Relaxed structures: Fm-3m Cu(111) on Pmmn TaNi3(010)

10 cells of Cu(111) on 3 of TaNi3(010), with [1-21] along [001]; the film is strained by +2.8% and −0.2% in the plane and −0.7% along its normal. The learned potential PET-MAD placed the film on the substrate, for up to three pairs of terminations. DFT then relaxed up to 6 Å on each side of the interface, with the rest of the substrate held and the rest of the film rigid, and the same atoms of each slab alone.

The interface (Cu60Ni45Ta15), relaxed in r2SCAN+rVV10:
120
Lattice="0 4.4928 0 -12.5955 0 0 0 0 38.4" pbc="T T F"
Ni -8.399 0.766 7.632
Ni -4.201 0.766 7.632
Ni -0.003 0.766 7.632
Ta -10.496 3.851 7.742
Ta -6.298 3.851 7.742
Ta -2.099 3.851 7.742
Ni -10.498 1.552 8.821
Ni -6.3 1.552 8.821
Ni -2.101 1.552 8.821
Ni -8.399 2.939 8.825
Ni -4.2 2.939 8.825
Ni -0.002 2.939 8.825
Ta -8.401 0.681 10.087
Ta -4.203 0.681 10.087
Ta -0.004 0.681 10.087
Ni -10.499 3.685 10.114
Ni -6.301 3.685 10.114
Ni -2.102 3.685 10.114
Ni -10.497 1.541 11.388
Ni -6.298 1.541 11.388
Ni -2.1 1.541 11.388
Ni -8.398 2.96 11.374
Ni -4.199 2.96 11.374
Ni -0.001 2.96 11.374
Ni -8.397 0.814 12.641
Ni -4.199 0.814 12.641
Ni 0 0.814 12.641
Ta -10.496 3.817 12.641
Ta -6.298 3.817 12.641
Ta -2.099 3.817 12.641
Ni -10.495 1.538 13.903
Ni -6.302 1.539 13.891
Ni -2.096 1.54 13.894
Ni -12.594 2.964 13.895
Ni -8.398 2.964 13.896
Ni -4.198 2.968 13.886
Ta -12.591 0.678 15.18
Ta -8.401 0.679 15.184
Ta -4.197 0.691 15.175
Ni -10.495 3.682 15.166
Ni -6.298 3.687 15.152
Ni -2.097 3.687 15.155
Ni -10.496 1.545 16.425
Ni -6.305 1.546 16.383
Ni -2.091 1.55 16.395
Ni -12.587 2.959 16.382
Ni -8.405 2.96 16.384
Ni -4.197 2.971 16.359
Ni -8.393 0.797 17.745
Ni -0.003 0.779 17.73
Ni -4.197 0.89 17.71
Ta -10.495 3.829 17.711
Ta -6.301 3.823 17.688
Ta -2.097 3.829 17.693
Ni -6.213 1.53 18.802
Ni -2.188 1.543 18.829
Ni -8.354 2.928 18.809
Ni -0.041 2.889 18.798
Ni -4.202 3.137 18.797
Ni -10.492 1.571 18.873
Cu -7.879 0.279 20.334
Cu -0.35 0.309 20.286
Cu -5.365 0.022 20.541
Cu -2.9 4.469 20.545
Cu -10.397 4.479 20.647
Cu -4.1 2.144 20.815
Cu -6.73 2.534 20.779
Cu -1.51 2.522 20.795
Cu -9.214 2.312 20.863
Cu -11.648 2.375 20.853
Cu -6.641 0.838 22.608
Cu -1.606 0.827 22.603
Cu -11.687 0.812 22.695
Cu -9.153 0.805 22.726
Cu -4.123 0.76 22.747
Cu -5.372 3.084 22.73
Cu -2.868 3.08 22.745
Cu -10.42 3.101 22.821
Cu -7.918 3.137 22.766
Cu -0.33 3.139 22.779
Cu -7.889 1.626 24.729
Cu -5.388 1.621 24.733
Cu -2.858 1.618 24.738
Cu -0.356 1.621 24.725
Cu -6.631 3.893 24.739
Cu -1.615 3.892 24.746
Cu -10.423 1.615 24.764
Cu -11.684 3.886 24.783
Cu -9.155 3.881 24.788
Cu -4.124 3.855 24.776
Cu -10.421 0.163 26.782
Cu -7.902 0.163 26.782
Cu -5.383 0.163 26.782
Cu -2.864 0.163 26.782
Cu -0.345 0.163 26.782
Cu -11.681 2.409 26.782
Cu -9.162 2.409 26.782
Cu -6.642 2.409 26.782
Cu -4.123 2.409 26.782
Cu -1.604 2.409 26.782
Cu -11.685 0.942 28.798
Cu -9.166 0.942 28.798
Cu -6.647 0.942 28.798
Cu -4.128 0.942 28.798
Cu -1.609 0.942 28.798
Cu -10.425 3.188 28.798
Cu -7.906 3.188 28.798
Cu -5.387 3.188 28.798
Cu -2.868 3.188 28.798
Cu -0.349 3.188 28.798
Cu -10.425 1.712 30.804
Cu -7.906 1.712 30.804
Cu -5.387 1.712 30.804
Cu -2.868 1.712 30.804
Cu -0.348 1.712 30.804
Cu -11.684 3.959 30.804
Cu -9.165 3.959 30.804
Cu -6.646 3.959 30.804
Cu -4.127 3.959 30.804
Cu -1.608 3.959 30.804

The strained slab of Fm-3m Cu(111) alone (Cu60), relaxed in r2SCAN+rVV10:
60
Lattice="0 4.4928 0 -12.5955 0 0 0 0 24" pbc="T T F"
Cu -10.421 0.071 6.936
Cu -7.902 0.071 6.936
Cu -5.383 0.071 6.936
Cu -2.864 0.071 6.936
Cu -0.345 0.071 6.936
Cu -11.68 2.318 6.936
Cu -9.161 2.318 6.936
Cu -6.642 2.318 6.935
Cu -4.123 2.317 6.936
Cu -1.604 2.318 6.936
Cu -11.681 0.849 8.948
Cu -9.162 0.849 8.948
Cu -6.643 0.85 8.948
Cu -4.124 0.848 8.948
Cu -1.605 0.849 8.948
Cu -10.421 3.095 8.948
Cu -7.902 3.095 8.948
Cu -5.383 3.095 8.948
Cu -2.864 3.095 8.948
Cu -0.345 3.095 8.948
Cu -10.422 1.635 10.976
Cu -7.903 1.635 10.976
Cu -5.384 1.635 10.976
Cu -2.865 1.635 10.976
Cu -0.346 1.635 10.976
Cu -11.681 3.881 10.976
Cu -9.162 3.881 10.976
Cu -6.643 3.881 10.975
Cu -4.124 3.881 10.976
Cu -1.605 3.881 10.975
Cu -10.422 0.164 13.009
Cu -7.903 0.164 13.009
Cu -5.383 0.164 13.009
Cu -2.864 0.164 13.009
Cu -0.345 0.164 13.009
Cu -11.681 2.41 13.009
Cu -9.162 2.41 13.009
Cu -6.643 2.41 13.009
Cu -4.124 2.41 13.009
Cu -1.605 2.41 13.009
Cu -11.686 0.943 15.024
Cu -9.167 0.943 15.024
Cu -6.647 0.943 15.024
Cu -4.128 0.943 15.024
Cu -1.609 0.943 15.024
Cu -10.426 3.189 15.024
Cu -7.907 3.189 15.024
Cu -5.388 3.189 15.024
Cu -2.869 3.189 15.024
Cu -0.35 3.189 15.024
Cu -10.425 1.714 17.03
Cu -7.906 1.714 17.03
Cu -5.387 1.714 17.03
Cu -2.868 1.714 17.03
Cu -0.349 1.714 17.03
Cu -11.685 3.96 17.03
Cu -9.166 3.96 17.03
Cu -6.647 3.96 17.03
Cu -4.128 3.96 17.03
Cu -1.609 3.96 17.03

The interface (Cu60Ni45Ta15), relaxed in r2SCAN+rVV10:
120
Lattice="0 4.4928 0 -12.5955 0 0 0 0 38.4" pbc="T T F"
Ni -8.4 2.921 7.544
Ni -4.202 2.921 7.544
Ni -0.003 2.921 7.544
Ni -10.496 1.518 7.563
Ni -6.298 1.518 7.563
Ni -2.099 1.518 7.563
Ni -10.498 3.682 8.61
Ni -6.299 3.682 8.61
Ni -2.101 3.682 8.61
Ta -12.594 0.685 8.704
Ta -8.396 0.685 8.704
Ta -4.197 0.685 8.704
Ni -10.497 1.536 9.984
Ni -6.298 1.536 9.984
Ni -2.1 1.536 9.984
Ni -8.398 2.965 9.971
Ni -4.199 2.965 9.971
Ni -0.001 2.965 9.971
Ni -8.399 0.811 11.205
Ni -4.2 0.811 11.205
Ni -0.002 0.811 11.205
Ta -10.498 3.814 11.174
Ta -6.299 3.814 11.174
Ta -2.101 3.814 11.174
Ni -10.496 1.537 12.456
Ni -6.298 1.537 12.456
Ni -2.099 1.537 12.456
Ni -8.397 2.956 12.46
Ni -4.199 2.956 12.46
Ni 0 2.956 12.46
Ta -8.391 0.666 13.706
Ta -4.199 0.671 13.72
Ta -0.007 0.666 13.708
Ni -10.498 3.689 13.704
Ni -6.291 3.683 13.728
Ni -2.106 3.682 13.73
Ni -10.498 1.526 14.947
Ni -6.296 1.53 14.99
Ni -2.103 1.529 14.993
Ni -8.387 2.946 14.963
Ni -0.013 2.946 14.968
Ni -4.199 2.95 14.994
Ni -8.392 0.788 16.197
Ni -4.2 0.79 16.222
Ni -0.01 0.787 16.2
Ta -10.499 3.786 16.227
Ta -6.295 3.797 16.3
Ta -2.105 3.797 16.307
Ni -10.498 1.511 17.44
Ni -6.315 1.533 17.53
Ni -2.088 1.535 17.534
Ni -8.4 2.903 17.488
Ni -0.001 2.899 17.501
Ni -4.201 2.881 17.564
Ta -12.529 0.612 18.634
Ta -8.466 0.623 18.63
Ta -4.205 0.572 18.649
Ni -10.492 3.584 18.719
Ni -6.368 3.737 18.863
Ni -2.043 3.751 18.879
Cu -4.253 2.657 20.338
Cu -11.843 2.545 20.54
Cu -9.25 2.52 20.58
Cu -10.546 0.378 20.718
Cu -6.788 2.337 20.732
Cu -1.721 2.326 20.742
Cu -5.495 0.289 20.886
Cu -2.998 0.265 20.905
Cu -7.949 0.117 20.985
Cu -0.553 0.125 20.975
Cu -10.551 3.224 22.683
Cu -11.801 0.987 22.792
Cu -9.297 0.983 22.801
Cu -4.251 1.002 22.841
Cu -8.031 3.127 22.849
Cu -0.472 3.13 22.839
Cu -5.505 3.181 22.752
Cu -2.997 3.172 22.766
Cu -6.758 0.957 22.906
Cu -1.741 0.952 22.911
Cu -10.55 1.756 24.812
Cu -11.8 3.984 24.808
Cu -9.3 3.982 24.812
Cu -6.769 3.962 24.846
Cu -4.252 3.979 24.817
Cu -1.734 3.959 24.848
Cu -8.044 1.721 24.88
Cu -5.505 1.748 24.86
Cu -2.998 1.744 24.864
Cu -0.458 1.723 24.877
Cu -10.549 0.265 26.872
Cu -8.03 0.265 26.872
Cu -5.511 0.265 26.872
Cu -2.992 0.265 26.872
Cu -0.473 0.265 26.872
Cu -11.809 2.511 26.872
Cu -9.29 2.511 26.872
Cu -6.771 2.511 26.872
Cu -4.252 2.511 26.872
Cu -1.732 2.511 26.872
Cu -11.813 1.044 28.887
Cu -9.294 1.044 28.887
Cu -6.775 1.044 28.887
Cu -4.256 1.044 28.887
Cu -1.737 1.044 28.887
Cu -10.554 3.29 28.887
Cu -8.035 3.29 28.887
Cu -5.516 3.29 28.887
Cu -2.997 3.29 28.887
Cu -0.477 3.29 28.887
Cu -10.553 1.815 30.893
Cu -8.034 1.815 30.893
Cu -5.515 1.815 30.893
Cu -2.996 1.815 30.893
Cu -0.477 1.815 30.893
Cu -11.813 4.061 30.893
Cu -9.294 4.061 30.893
Cu -6.774 4.061 30.893
Cu -4.255 4.061 30.893
Cu -1.736 4.061 30.893

The interface (Cu60Ni45Ta15), relaxed in r2SCAN+rVV10:
120
Lattice="0 4.4928 0 -12.5955 0 0 0 0 38.4" pbc="T T F"
Ni -12.593 2.906 7.377
Ni -8.395 2.906 7.377
Ni -4.196 2.906 7.377
Ni -8.397 0.746 8.306
Ni -4.198 0.746 8.306
Ni 0 0.746 8.306
Ta -10.494 3.84 8.434
Ta -6.295 3.84 8.434
Ta -2.097 3.84 8.434
Ni -10.495 1.55 9.581
Ni -6.297 1.55 9.581
Ni -2.098 1.55 9.581
Ni -12.594 2.914 9.696
Ni -8.396 2.914 9.696
Ni -4.197 2.914 9.696
Ta -8.398 0.677 10.854
Ta -4.2 0.677 10.854
Ta -0.001 0.677 10.854
Ni -10.498 3.688 10.878
Ni -6.299 3.688 10.878
Ni -2.1 3.688 10.878
Ni -10.496 1.536 12.147
Ni -6.298 1.536 12.147
Ni -2.099 1.536 12.147
Ni -8.398 2.959 12.147
Ni -4.199 2.959 12.147
Ni -0.001 2.959 12.147
Ni -8.397 0.814 13.403
Ni -4.199 0.814 13.403
Ni 0 0.814 13.403
Ta -10.496 3.817 13.403
Ta -6.298 3.817 13.403
Ta -2.099 3.817 13.403
Ni -4.198 2.946 14.629
Ni -8.386 2.964 14.627
Ni -0.011 2.966 14.633
Ni -6.284 1.512 14.689
Ni -2.111 1.514 14.69
Ni -10.497 1.556 14.676
Ta -8.377 0.68 15.938
Ta -0.02 0.685 15.943
Ni -6.291 3.627 15.945
Ni -2.101 3.633 15.948
Ni -10.498 3.753 15.877
Ta -4.196 0.616 15.972
Ni -4.2 2.864 17.042
Ni -8.35 2.926 17.051
Ni -0.039 2.931 17.063
Ni -10.492 1.726 17.232
Ni -6.259 1.442 17.299
Ni -2.137 1.457 17.309
Ta -10.491 4.094 18.319
Ni -8.277 0.65 18.538
Ni -0.102 0.674 18.543
Ta -6.346 3.636 18.529
Ta -2.04 3.666 18.528
Ni -4.208 0.439 18.633
Ni -4.172 2.583 19.292
Ni -8.82 2.731 19.289
Ni -12.165 2.754 19.309
Cu -6.585 1.43 20.301
Cu -1.773 1.467 20.323
Cu -11.672 1.116 20.886
Cu -9.226 1.119 20.914
Cu -10.471 3.386 20.995
Cu -5.403 3.61 21.043
Cu -7.774 3.708 21.024
Cu -0.6 3.772 21.024
Cu -4.185 1.234 21.126
Cu -2.964 3.62 21.051
Cu -0.408 2.048 22.842
Cu -7.956 2.049 22.881
Cu -10.479 1.979 22.98
Cu -5.468 2.086 22.994
Cu -2.897 2.083 22.993
Cu -11.741 4.268 22.991
Cu -9.218 4.264 22.999
Cu -6.673 4.375 23.024
Cu -1.697 4.374 23.035
Cu -4.186 4.316 23.103
Cu -10.482 0.578 25.028
Cu -7.973 0.616 25.002
Cu -0.393 0.619 24.996
Cu -11.741 2.827 24.993
Cu -9.226 2.826 25.001
Cu -4.183 2.84 25.038
Cu -1.642 2.849 24.997
Cu -6.723 2.853 24.999
Cu -5.455 0.622 25.051
Cu -2.914 0.62 25.054
Cu -11.741 1.382 27.046
Cu -9.222 1.382 27.046
Cu -6.703 1.382 27.046
Cu -4.184 1.382 27.046
Cu -1.665 1.382 27.046
Cu -10.482 3.628 27.046
Cu -7.963 3.628 27.046
Cu -5.444 3.628 27.046
Cu -2.925 3.628 27.046
Cu -0.406 3.628 27.046
Cu -10.486 2.16 29.061
Cu -7.967 2.16 29.061
Cu -5.448 2.16 29.061
Cu -2.929 2.16 29.061
Cu -0.41 2.16 29.061
Cu -11.746 4.407 29.061
Cu -9.227 4.407 29.061
Cu -6.708 4.407 29.061
Cu -4.189 4.407 29.061
Cu -1.669 4.407 29.061
Cu -10.486 0.685 31.067
Cu -7.966 0.685 31.067
Cu -5.447 0.685 31.067
Cu -2.928 0.685 31.067
Cu -0.409 0.685 31.067
Cu -11.745 2.931 31.067
Cu -9.226 2.931 31.067
Cu -6.707 2.931 31.067
Cu -4.188 2.931 31.067
Cu -1.669 2.931 31.067
